Relaxed structures: Fm-3m LiH(100) on P-43m Cu3NbS4(100)

8 cells of LiH(100) on 2 of Cu3NbS4(100), with [010] along [011]; the film is strained by −3.5% and −3.5% in the plane and +1.5% along its normal. The learned potential PET-MAD placed the film on the substrate, for up to three pairs of terminations. DFT then relaxed up to 6 Å on each side of the interface, with the rest of the substrate held and the rest of the film rigid, and the same atoms of each slab alone.

The interface (24 Cu, 72 H, 72 Li, 8 Nb and 32 S atoms), relaxed in r2SCAN+rVV10:
208
Lattice="5.4478 5.4478 0 -5.4478 5.4478 0 0 0 53.76" pbc="T T F"
Cu 2.723 2.729 7.41
S 1.376 1.378 8.57
S -1.334 4.114 8.573
S 1.337 6.786 8.571
S -1.372 9.522 8.568
Nb -2.721 2.725 9.754
Nb 2.727 2.726 9.938
Cu 0 2.785 9.902
Cu -2.665 5.447 9.9
Cu 2.659 5.452 9.901
Cu 0.005 8.108 9.904
S 4.041 6.854 11.153
S 1.407 9.488 11.154
S 1.392 4.055 11.258
S -1.394 6.839 11.259
Cu -2.723 2.725 12.551
Cu 2.723 2.725 12.624
S 1.389 1.389 13.976
S -1.389 4.059 13.976
S 4.058 4.059 13.976
S 1.389 6.837 13.976
Nb -2.724 2.724 15.31
Cu 0 2.724 15.31
Nb 2.724 2.724 15.31
Cu -2.724 5.448 15.31
Cu 2.724 5.448 15.31
Cu 0 8.172 15.31
S -1.389 1.389 16.645
S -4.059 4.059 16.645
S 1.389 4.059 16.645
S -1.389 6.837 16.645
Cu -2.724 2.724 18.034
Cu 2.724 2.724 18.034
S 1.389 1.389 19.424
S -1.389 4.059 19.424
S 4.058 4.059 19.424
S 1.389 6.837 19.424
Nb -2.724 2.724 20.758
Cu 0 2.724 20.758
Nb 2.724 2.724 20.758
Cu -2.724 5.448 20.758
Cu 2.724 5.448 20.758
Cu 0 8.172 20.758
S -1.389 1.389 22.093
S -4.059 4.059 22.093
S 1.389 4.059 22.093
S -1.389 6.837 22.093
Cu -2.713 2.735 23.43
Cu -2.707 8.186 23.518
S -1.359 4.083 24.772
S 1.4 6.842 24.788
S -4.015 6.872 24.906
S -1.383 9.505 24.897
Nb -2.698 2.741 26.093
Cu 0.029 2.813 26.142
Cu -2.628 5.469 26.145
Cu 2.687 5.463 26.145
Cu 0.023 8.129 26.149
Nb -2.697 8.191 26.302
S -1.366 1.424 27.46
S -4.012 4.071 27.466
S 1.354 4.143 27.483
S -1.297 6.795 27.485
Cu -2.655 2.777 28.718
Li 1.476 4.15 30.211
Li -1.27 6.896 30.212
H -2.618 2.804 30.262
Li -1.185 1.366 30.374
H 0.088 2.803 30.382
Li -4.055 4.235 30.378
Li -1.18 4.239 30.44
H -5.343 5.524 30.377
H -2.616 5.508 30.383
H 0.104 5.524 30.409
H 2.821 5.538 30.383
Li -3.963 6.903 30.361
H -2.618 8.249 30.388
H 0.119 8.24 30.384
Li -1.273 9.594 30.366
Li 1.386 6.805 30.461
H -1.27 1.454 32.344
Li 0.124 2.808 32.347
H -3.964 4.149 32.345
Li -2.61 5.543 32.347
Li -2.616 8.249 32.331
H -1.269 4.149 32.355
H 1.467 4.166 32.393
Li -5.34 5.527 32.372
Li 0.106 5.523 32.373
Li 2.826 5.508 32.35
H -3.982 6.884 32.367
H -1.252 6.885 32.393
H 1.484 6.902 32.359
Li 0.09 8.244 32.351
H -1.25 9.616 32.368
Li -2.615 2.803 32.486
Li -1.243 1.434 34.389
H -2.614 2.804 34.379
H 0.104 2.802 34.378
Li -3.983 4.174 34.389
Li -1.243 4.174 34.394
Li 1.477 4.161 34.365
H -5.338 5.527 34.373
H -2.616 5.521 34.379
H 0.11 5.527 34.384
H 2.836 5.533 34.378
Li -3.97 6.895 34.37
Li -1.256 6.894 34.365
Li 1.464 6.881 34.394
H -2.614 8.251 34.387
H 0.116 8.253 34.378
Li -1.257 9.608 34.37
H -1.25 1.443 36.394
Li -2.612 2.805 36.394
Li 0.112 2.805 36.394
H -3.974 4.167 36.394
H -1.25 4.167 36.394
H 1.474 4.167 36.394
Li -5.336 5.529 36.394
Li -2.612 5.529 36.394
Li 0.112 5.529 36.394
Li 2.836 5.529 36.394
H -3.974 6.891 36.394
H -1.25 6.891 36.394
H 1.474 6.891 36.394
Li -2.612 8.252 36.394
Li 0.112 8.252 36.394
H -1.25 9.614 36.394
Li -1.25 1.443 38.419
H -2.612 2.805 38.419
H 0.112 2.805 38.419
Li -3.974 4.167 38.419
Li -1.25 4.167 38.419
Li 1.474 4.167 38.419
H -5.336 5.529 38.419
H -2.612 5.529 38.419
H 0.112 5.529 38.419
H 2.836 5.529 38.419
Li -3.974 6.891 38.419
Li -1.25 6.891 38.419
Li 1.474 6.891 38.419
H -2.612 8.252 38.419
H 0.112 8.252 38.419
Li -1.25 9.614 38.419
H -1.25 1.443 40.444
Li -2.612 2.805 40.444
Li 0.112 2.805 40.444
H -3.974 4.167 40.444
H -1.25 4.167 40.444
H 1.474 4.167 40.444
Li -5.336 5.529 40.444
Li -2.612 5.529 40.444
Li 0.112 5.529 40.444
Li 2.836 5.529 40.444
H -3.974 6.891 40.444
H -1.25 6.891 40.444
H 1.474 6.891 40.444
Li -2.612 8.252 40.444
Li 0.112 8.252 40.444
H -1.25 9.614 40.444
Li -1.25 1.443 42.469
H -2.612 2.805 42.469
H 0.112 2.805 42.469
Li -3.974 4.167 42.469
Li -1.25 4.167 42.469
Li 1.474 4.167 42.469
H -5.336 5.529 42.469
H -2.612 5.529 42.469
H 0.112 5.529 42.469
H 2.836 5.529 42.469
Li -3.974 6.891 42.469
Li -1.25 6.891 42.469
Li 1.474 6.891 42.469
H -2.612 8.252 42.469
H 0.112 8.252 42.469
Li -1.25 9.614 42.469
H -1.248 1.444 44.471
Li -2.614 2.805 44.471
Li 0.11 2.805 44.471
H -3.972 4.167 44.471
H -1.248 4.167 44.471
H 1.475 4.167 44.471
Li -5.338 5.529 44.471
Li -2.614 5.529 44.471
Li 0.11 5.529 44.471
Li 2.834 5.529 44.471
H -3.972 6.891 44.471
H -1.248 6.891 44.471
H 1.475 6.891 44.471
Li -2.614 8.253 44.471
Li 0.11 8.253 44.471
H -1.248 9.615 44.471
Li -1.251 1.442 46.417
Li -3.974 4.166 46.417
Li -1.251 4.166 46.417
Li 1.473 4.166 46.417
Li -3.974 6.89 46.417
Li -1.251 6.89 46.417
Li 1.473 6.89 46.417
Li -1.251 9.614 46.417
H -2.612 2.806 46.478
H 0.112 2.806 46.478
H -5.335 5.53 46.478
H -2.612 5.53 46.478
H 0.112 5.53 46.478
H 2.836 5.53 46.478
H -2.612 8.254 46.478
H 0.112 8.254 46.478

The strained slab of Fm-3m LiH(100) alone (72 H and 72 Li atoms), relaxed in r2SCAN+rVV10:
144
Lattice="5.4478 5.4478 0 -5.4478 5.4478 0 0 0 30.24" pbc="T T F"
Li -1.234 1.453 7.141
H -2.596 2.816 7.081
H 0.128 2.816 7.081
Li -3.957 4.177 7.141
Li -1.233 4.177 7.141
Li 1.49 4.177 7.141
H -5.319 5.54 7.081
H -2.596 5.54 7.081
H 0.128 5.54 7.081
H 2.852 5.54 7.081
Li -3.957 6.901 7.141
Li -1.233 6.901 7.141
Li 1.49 6.901 7.141
H -2.596 8.264 7.081
H 0.128 8.264 7.081
Li -1.233 9.624 7.141
H -1.232 1.454 9.085
Li -2.597 2.816 9.086
Li 0.127 2.816 9.086
H -3.956 4.178 9.085
H -1.232 4.178 9.085
H 1.492 4.178 9.085
Li -5.321 5.54 9.086
Li -2.597 5.54 9.086
Li 0.127 5.54 9.086
Li 2.851 5.54 9.086
H -3.956 6.902 9.085
H -1.232 6.902 9.085
H 1.492 6.902 9.085
Li -2.597 8.264 9.086
Li 0.127 8.264 9.086
H -1.232 9.625 9.085
Li -1.234 1.454 11.087
H -2.593 2.816 11.09
H 0.131 2.816 11.09
Li -3.958 4.178 11.087
Li -1.235 4.178 11.087
Li 1.489 4.178 11.087
H -5.317 5.54 11.09
H -2.593 5.54 11.09
H 0.131 5.54 11.09
H 2.855 5.54 11.09
Li -3.958 6.902 11.087
Li -1.234 6.902 11.087
Li 1.489 6.902 11.087
H -2.593 8.264 11.09
H 0.131 8.264 11.09
Li -1.235 9.625 11.087
H -1.232 1.453 13.076
Li -2.594 2.815 13.076
Li 0.13 2.815 13.076
H -3.956 4.177 13.076
H -1.232 4.177 13.076
H 1.492 4.177 13.076
Li -5.318 5.539 13.076
Li -2.594 5.539 13.076
Li 0.13 5.539 13.076
Li 2.854 5.539 13.076
H -3.956 6.901 13.076
H -1.232 6.901 13.076
H 1.492 6.901 13.076
Li -2.594 8.263 13.076
Li 0.13 8.263 13.076
H -1.232 9.625 13.076
Li -1.232 1.453 15.1
H -2.594 2.815 15.1
H 0.13 2.815 15.1
Li -3.956 4.177 15.1
Li -1.232 4.177 15.1
Li 1.492 4.177 15.1
H -5.318 5.539 15.1
H -2.594 5.539 15.1
H 0.13 5.539 15.1
H 2.854 5.539 15.1
Li -3.956 6.901 15.1
Li -1.232 6.901 15.1
Li 1.492 6.901 15.1
H -2.594 8.263 15.1
H 0.13 8.263 15.1
Li -1.232 9.625 15.1
H -1.232 1.453 17.125
Li -2.594 2.815 17.125
Li 0.13 2.815 17.125
H -3.956 4.177 17.125
H -1.232 4.177 17.125
H 1.492 4.177 17.125
Li -5.318 5.539 17.125
Li -2.594 5.539 17.125
Li 0.13 5.539 17.125
Li 2.854 5.539 17.125
H -3.956 6.901 17.125
H -1.232 6.901 17.125
H 1.492 6.901 17.125
Li -2.594 8.263 17.125
Li 0.13 8.263 17.125
H -1.232 9.625 17.125
Li -1.232 1.453 19.15
H -2.594 2.815 19.15
H 0.13 2.815 19.15
Li -3.956 4.177 19.15
Li -1.232 4.177 19.15
Li 1.492 4.177 19.15
H -5.318 5.539 19.15
H -2.594 5.539 19.15
H 0.13 5.539 19.15
H 2.854 5.539 19.15
Li -3.956 6.901 19.15
Li -1.232 6.901 19.15
Li 1.492 6.901 19.15
H -2.594 8.263 19.15
H 0.13 8.263 19.15
Li -1.232 9.625 19.15
H -1.231 1.454 21.152
Li -2.596 2.816 21.152
Li 0.128 2.816 21.152
H -3.954 4.178 21.152
H -1.231 4.178 21.152
H 1.493 4.178 21.152
Li -5.32 5.539 21.152
Li -2.596 5.539 21.152
Li 0.128 5.539 21.152
Li 2.852 5.539 21.152
H -3.955 6.902 21.152
H -1.231 6.902 21.152
H 1.493 6.902 21.152
Li -2.596 8.263 21.152
Li 0.128 8.263 21.152
H -1.231 9.626 21.152
Li -1.233 1.453 23.098
Li -3.957 4.176 23.098
Li -1.233 4.176 23.098
Li 1.491 4.176 23.098
Li -3.957 6.9 23.098
Li -1.233 6.9 23.098
Li 1.491 6.9 23.098
Li -1.233 9.624 23.098
H -2.594 2.816 23.159
H 0.13 2.816 23.159
H -5.318 5.54 23.159
H -2.594 5.54 23.159
H 0.13 5.54 23.159
H 2.854 5.54 23.159
H -2.594 8.264 23.159
H 0.13 8.264 23.159
